Relaxed structures from a DFT study of gaseous ZnMeBr; name: bromo(methyl)zinc

They can include metastable forms and fragments. An ion may have rearranged or come apart. Learned potentials proposed many of the starting structures.

The neutral form of ZnMeBr (1 Br, 1 C, 3 H and 1 Zn atoms, singlet), relaxed in ωB97X-D3(BJ):
6
pbc="F F F"
Zn -0.832 0.32 -0.652
C 0.62 -0.236 0.491
H 0.462 0.119 1.511
H 1.568 0.166 0.128
H 0.694 -1.326 0.513
Br -2.513 0.956 -1.991

The cation of ZnMeBr (1 Br, 1 C, 3 H and 1 Zn atoms, charge +1, doublet), relaxed in ωB97X-D3(BJ):
6
pbc="F F F"
Zn -0.771 0.441 -0.743
C 0.689 -0.39 0.654
H 0.212 -0.044 1.572
H 1.553 0.159 0.276
H 0.571 -1.436 0.368
Br -2.253 1.269 -2.127

The anion of ZnMeBr (1 Br, 1 C, 3 H and 1 Zn atoms, charge -1, doublet), relaxed in ωB97X-D3(BJ):
6
pbc="F F F"
Zn 1.091 -0.869 -0.267
C -0.109 0.76 -0.043
H 0.395 1.695 -0.305
H -0.996 0.646 -0.679
H -0.447 0.82 0.999
Br 0.067 -3.052 0.294
